Relaxed structures: TaRh2B4

A uniaxial stress strained TaRh2B4 along [001]. Positive strain is tensile. Indices refer to the conventional cell of the ordered crystal (Immm). The atoms and the rest of the lattice relaxed, so that the only stress is the imposed one.

TaRh2B4 (Immm), relaxed in optB88-vdW (VASP):
{"group": "Immm", "cell": {"a": 3.139, "b": 3.321, "c": 12.962}, "sites": [["B", "4i", 0, 0, 0.43], ["B", "4j", 0, 0.5, 0.1446], ["Rh", "4j", 0, 0.5, 0.3156], ["Ta", "2a", 0, 0, 0]]}

TaRh2B4 (Immm), relaxed in SOGGA11 (VASP):
{"group": "Immm", "cell": {"a": 3.162, "b": 3.331, "c": 12.878}, "sites": [["B", "4i", 0, 0, 0.429], ["B", "4j", 0, 0.5, 0.1462], ["Rh", "4j", 0, 0.5, 0.3159], ["Ta", "2a", 0, 0, 0]]}

TaRh2B4 (Immm), relaxed in r2SCAN+D3(BJ)+SOC (our DFT code):
{"group": "Immm", "cell": {"a": 3.117, "b": 3.262, "c": 12.87}, "sites": [["B", "4i", 0, 0, 0.43], ["B", "4j", 0, 0.5, 0.1455], ["Rh", "4j", 0, 0.5, 0.3159], ["Ta", "2a", 0, 0, 0]]}

TaRh2B4 (Immm), relaxed in HISS (our DFT code):
{"group": "Immm", "cell": {"a": 3.11, "b": 3.242, "c": 12.844}, "sites": [["B", "4i", 0, 0, 0.4299], ["B", "4j", 0, 0.5, 0.1461], ["Rh", "4j", 0, 0.5, 0.3154], ["Ta", "2a", 0, 0, 0]]}

TaRh2B4 (Immm), relaxed in LDA (SIESTA):
{"group": "Immm", "cell": {"a": 3.106, "b": 3.238, "c": 12.834}, "sites": [["B", "4i", 0, 0, 0.4305], ["B", "4j", 0, 0.5, 0.1454], ["Rh", "4j", 0, 0.5, 0.316], ["Ta", "2a", 0, 0, 0]]}

TaRh2B4 (Immm), -1.5% uniaxial strain along [001], relaxed in r2SCAN (our DFT code):
{"group": "Immm", "cell": {"a": 3.145, "b": 3.29, "c": 12.72}, "sites": [["B", "4i", 0, 0, 0.4296], ["B", "4j", 0, 0.5, 0.1455], ["Rh", "4j", 0, 0.5, 0.3155], ["Ta", "2a", 0, 0, 0]]}

TaRh2B4 (Immm), -1.5% uniaxial strain along [001], relaxed in PBEsol (our DFT code):
{"group": "Immm", "cell": {"a": 3.137, "b": 3.271, "c": 12.685}, "sites": [["B", "4i", 0, 0, 0.4295], ["B", "4j", 0, 0.5, 0.1457], ["Rh", "4j", 0, 0.5, 0.3154], ["Ta", "2a", 0, 0, 0]]}

TaRh2B4 (Immm), -1.5% uniaxial strain along [001], relaxed in SOGGA11 (VASP):
{"group": "Immm", "cell": {"a": 3.18, "b": 3.345, "c": 12.686}, "sites": [["B", "4i", 0, 0, 0.4288], ["B", "4j", 0, 0.5, 0.1462], ["Rh", "4j", 0, 0.5, 0.3153], ["Ta", "2a", 0, 0, 0]]}

TaRh2B4 (Immm), -1.5% uniaxial strain along [001], relaxed in r2SCAN+D3(BJ)+SOC (our DFT code):
{"group": "Immm", "cell": {"a": 3.132, "b": 3.276, "c": 12.677}, "sites": [["B", "4i", 0, 0, 0.4297], ["B", "4j", 0, 0.5, 0.1455], ["Rh", "4j", 0, 0.5, 0.3154], ["Ta", "2a", 0, 0, 0]]}

TaRh2B4 (Immm), -1.5% uniaxial strain along [001], relaxed in HSE06 (our DFT code):
{"group": "Immm", "cell": {"a": 3.138, "b": 3.269, "c": 12.687}, "sites": [["B", "4i", 0, 0, 0.4295], ["B", "4j", 0, 0.5, 0.1462], ["Rh", "4j", 0, 0.5, 0.3151], ["Ta", "2a", 0, 0, 0]]}

TaRh2B4 (Immm), -1.5% uniaxial strain along [001], relaxed in HISS (our DFT code):
{"group": "Immm", "cell": {"a": 3.123, "b": 3.256, "c": 12.652}, "sites": [["B", "4i", 0, 0, 0.4296], ["B", "4j", 0, 0.5, 0.1461], ["Rh", "4j", 0, 0.5, 0.3149], ["Ta", "2a", 0, 0, 0]]}

TaRh2B4 (Immm), -0.75% uniaxial strain along [001], relaxed in r2SCAN (our DFT code):
{"group": "Immm", "cell": {"a": 3.138, "b": 3.283, "c": 12.817}, "sites": [["B", "4i", 0, 0, 0.4298], ["B", "4j", 0, 0.5, 0.1456], ["Rh", "4j", 0, 0.5, 0.3157], ["Ta", "2a", 0, 0, 0]]}

TaRh2B4 (Immm), -0.75% uniaxial strain along [001], relaxed in PBEsol (our DFT code):
{"group": "Immm", "cell": {"a": 3.13, "b": 3.264, "c": 12.781}, "sites": [["B", "4i", 0, 0, 0.4297], ["B", "4j", 0, 0.5, 0.1458], ["Rh", "4j", 0, 0.5, 0.3157], ["Ta", "2a", 0, 0, 0]]}

TaRh2B4 (Immm), -0.75% uniaxial strain along [001], relaxed in SOGGA11 (VASP):
{"group": "Immm", "cell": {"a": 3.171, "b": 3.338, "c": 12.782}, "sites": [["B", "4i", 0, 0, 0.4289], ["B", "4j", 0, 0.5, 0.1462], ["Rh", "4j", 0, 0.5, 0.3156], ["Ta", "2a", 0, 0, 0]]}

TaRh2B4 (Immm), -0.75% uniaxial strain along [001], relaxed in r2SCAN+D3(BJ)+SOC (our DFT code):
{"group": "Immm", "cell": {"a": 3.124, "b": 3.269, "c": 12.774}, "sites": [["B", "4i", 0, 0, 0.4298], ["B", "4j", 0, 0.5, 0.1455], ["Rh", "4j", 0, 0.5, 0.3157], ["Ta", "2a", 0, 0, 0]]}

TaRh2B4 (Immm), -0.75% uniaxial strain along [001], relaxed in HSE06 (our DFT code):
{"group": "Immm", "cell": {"a": 3.131, "b": 3.262, "c": 12.783}, "sites": [["B", "4i", 0, 0, 0.4296], ["B", "4j", 0, 0.5, 0.1462], ["Rh", "4j", 0, 0.5, 0.3153], ["Ta", "2a", 0, 0, 0]]}

TaRh2B4 (Immm), -0.75% uniaxial strain along [001], relaxed in HISS (our DFT code):
{"group": "Immm", "cell": {"a": 3.117, "b": 3.249, "c": 12.748}, "sites": [["B", "4i", 0, 0, 0.4297], ["B", "4j", 0, 0.5, 0.1461], ["Rh", "4j", 0, 0.5, 0.3151], ["Ta", "2a", 0, 0, 0]]}

TaRh2B4 (Immm), +0.75% uniaxial strain along [001], relaxed in r2SCAN (our DFT code):
{"group": "Immm", "cell": {"a": 3.123, "b": 3.269, "c": 13.011}, "sites": [["B", "4i", 0, 0, 0.4301], ["B", "4j", 0, 0.5, 0.1455], ["Rh", "4j", 0, 0.5, 0.3163], ["Ta", "2a", 0, 0, 0]]}

TaRh2B4 (Immm), +0.75% uniaxial strain along [001], relaxed in PBEsol (our DFT code):
{"group": "Immm", "cell": {"a": 3.115, "b": 3.251, "c": 12.975}, "sites": [["B", "4i", 0, 0, 0.4301], ["B", "4j", 0, 0.5, 0.1458], ["Rh", "4j", 0, 0.5, 0.3162], ["Ta", "2a", 0, 0, 0]]}

TaRh2B4 (Immm), +0.75% uniaxial strain along [001], relaxed in SOGGA11 (VASP):
{"group": "Immm", "cell": {"a": 3.154, "b": 3.325, "c": 12.975}, "sites": [["B", "4i", 0, 0, 0.4291], ["B", "4j", 0, 0.5, 0.1462], ["Rh", "4j", 0, 0.5, 0.3163], ["Ta", "2a", 0, 0, 0]]}

TaRh2B4 (Immm), +0.75% uniaxial strain along [001], relaxed in r2SCAN+D3(BJ)+SOC (our DFT code):
{"group": "Immm", "cell": {"a": 3.11, "b": 3.255, "c": 12.967}, "sites": [["B", "4i", 0, 0, 0.4302], ["B", "4j", 0, 0.5, 0.1455], ["Rh", "4j", 0, 0.5, 0.3162], ["Ta", "2a", 0, 0, 0]]}

TaRh2B4 (Immm), +0.75% uniaxial strain along [001], relaxed in HSE06 (our DFT code):
{"group": "Immm", "cell": {"a": 3.117, "b": 3.248, "c": 12.977}, "sites": [["B", "4i", 0, 0, 0.43], ["B", "4j", 0, 0.5, 0.1462], ["Rh", "4j", 0, 0.5, 0.3158], ["Ta", "2a", 0, 0, 0]]}

TaRh2B4 (Immm), +0.75% uniaxial strain along [001], relaxed in HISS (our DFT code):
{"group": "Immm", "cell": {"a": 3.104, "b": 3.235, "c": 12.941}, "sites": [["B", "4i", 0, 0, 0.43], ["B", "4j", 0, 0.5, 0.146], ["Rh", "4j", 0, 0.5, 0.3156], ["Ta", "2a", 0, 0, 0]]}

TaRh2B4 (Immm), +1.5% uniaxial strain along [001], relaxed in r2SCAN (our DFT code):
{"group": "Immm", "cell": {"a": 3.116, "b": 3.263, "c": 13.108}, "sites": [["B", "4i", 0, 0, 0.4303], ["B", "4j", 0, 0.5, 0.1454], ["Rh", "4j", 0, 0.5, 0.3166], ["Ta", "2a", 0, 0, 0]]}

TaRh2B4 (Immm), +1.5% uniaxial strain along [001], relaxed in PBEsol (our DFT code):
{"group": "Immm", "cell": {"a": 3.108, "b": 3.244, "c": 13.071}, "sites": [["B", "4i", 0, 0, 0.4302], ["B", "4j", 0, 0.5, 0.1457], ["Rh", "4j", 0, 0.5, 0.3165], ["Ta", "2a", 0, 0, 0]]}

TaRh2B4 (Immm), +1.5% uniaxial strain along [001], relaxed in optB88-vdW (VASP):
{"group": "Immm", "cell": {"a": 3.125, "b": 3.307, "c": 13.156}, "sites": [["B", "4i", 0, 0, 0.4304], ["B", "4j", 0, 0.5, 0.1444], ["Rh", "4j", 0, 0.5, 0.3162], ["Ta", "2a", 0, 0, 0]]}

TaRh2B4 (Immm), +1.5% uniaxial strain along [001], relaxed in SOGGA11 (VASP):
{"group": "Immm", "cell": {"a": 3.146, "b": 3.318, "c": 13.072}, "sites": [["B", "4i", 0, 0, 0.4293], ["B", "4j", 0, 0.5, 0.1461], ["Rh", "4j", 0, 0.5, 0.3166], ["Ta", "2a", 0, 0, 0]]}

TaRh2B4 (Immm), +1.5% uniaxial strain along [001], relaxed in r2SCAN+D3(BJ)+SOC (our DFT code):
{"group": "Immm", "cell": {"a": 3.104, "b": 3.248, "c": 13.064}, "sites": [["B", "4i", 0, 0, 0.4304], ["B", "4j", 0, 0.5, 0.1454], ["Rh", "4j", 0, 0.5, 0.3165], ["Ta", "2a", 0, 0, 0]]}

TaRh2B4 (Immm), +1.5% uniaxial strain along [001], relaxed in HSE06 (our DFT code):
{"group": "Immm", "cell": {"a": 3.111, "b": 3.242, "c": 13.073}, "sites": [["B", "4i", 0, 0, 0.4301], ["B", "4j", 0, 0.5, 0.1461], ["Rh", "4j", 0, 0.5, 0.3161], ["Ta", "2a", 0, 0, 0]]}

TaRh2B4 (Immm), +1.5% uniaxial strain along [001], relaxed in HISS (our DFT code):
{"group": "Immm", "cell": {"a": 3.097, "b": 3.229, "c": 13.037}, "sites": [["B", "4i", 0, 0, 0.4302], ["B", "4j", 0, 0.5, 0.1459], ["Rh", "4j", 0, 0.5, 0.3159], ["Ta", "2a", 0, 0, 0]]}

TaRh2B4 (Immm), +1.5% uniaxial strain along [001], relaxed in LDA (SIESTA):
{"group": "Immm", "cell": {"a": 3.092, "b": 3.225, "c": 13.026}, "sites": [["B", "4i", 0, 0, 0.4309], ["B", "4j", 0, 0.5, 0.1453], ["Rh", "4j", 0, 0.5, 0.3166], ["Ta", "2a", 0, 0, 0]]}

TaRh2B4 (Immm), +1.5% uniaxial strain along [001], other dimensions held, relaxed in r2SCAN (our DFT code):
{"group": "Immm", "cell": {"a": 3.13, "b": 3.276, "c": 13.108}, "sites": [["B", "4i", 0, 0, 0.4302], ["B", "4j", 0, 0.5, 0.1454], ["Rh", "4j", 0, 0.5, 0.3166], ["Ta", "2a", 0, 0, 0]]}

TaRh2B4 (Immm), +1.5% uniaxial strain along [001], other dimensions held, relaxed in PBEsol (our DFT code):
{"group": "Immm", "cell": {"a": 3.122, "b": 3.257, "c": 13.071}, "sites": [["B", "4i", 0, 0, 0.4301], ["B", "4j", 0, 0.5, 0.1458], ["Rh", "4j", 0, 0.5, 0.3165], ["Ta", "2a", 0, 0, 0]]}

TaRh2B4 (Immm), +1.5% uniaxial strain along [001], other dimensions held, relaxed in SOGGA11 (VASP):
{"group": "Immm", "cell": {"a": 3.162, "b": 3.331, "c": 13.072}, "sites": [["B", "4i", 0, 0, 0.4292], ["B", "4j", 0, 0.5, 0.1461], ["Rh", "4j", 0, 0.5, 0.3166], ["Ta", "2a", 0, 0, 0]]}

TaRh2B4 (Immm), +1.5% uniaxial strain along [001], other dimensions held, relaxed in r2SCAN+D3(BJ)+SOC (our DFT code):
{"group": "Immm", "cell": {"a": 3.117, "b": 3.262, "c": 13.064}, "sites": [["B", "4i", 0, 0, 0.4302], ["B", "4j", 0, 0.5, 0.1454], ["Rh", "4j", 0, 0.5, 0.3165], ["Ta", "2a", 0, 0, 0]]}

TaRh2B4 (Immm), +1.5% uniaxial strain along [001], other dimensions held, relaxed in HSE06 (our DFT code):
{"group": "Immm", "cell": {"a": 3.124, "b": 3.255, "c": 13.073}, "sites": [["B", "4i", 0, 0, 0.43], ["B", "4j", 0, 0.5, 0.1461], ["Rh", "4j", 0, 0.5, 0.3161], ["Ta", "2a", 0, 0, 0]]}

TaRh2B4 (Immm), +1.5% uniaxial strain along [001], other dimensions held, relaxed in HISS (our DFT code):
{"group": "Immm", "cell": {"a": 3.11, "b": 3.242, "c": 13.037}, "sites": [["B", "4i", 0, 0, 0.4301], ["B", "4j", 0, 0.5, 0.1459], ["Rh", "4j", 0, 0.5, 0.3159], ["Ta", "2a", 0, 0, 0]]}
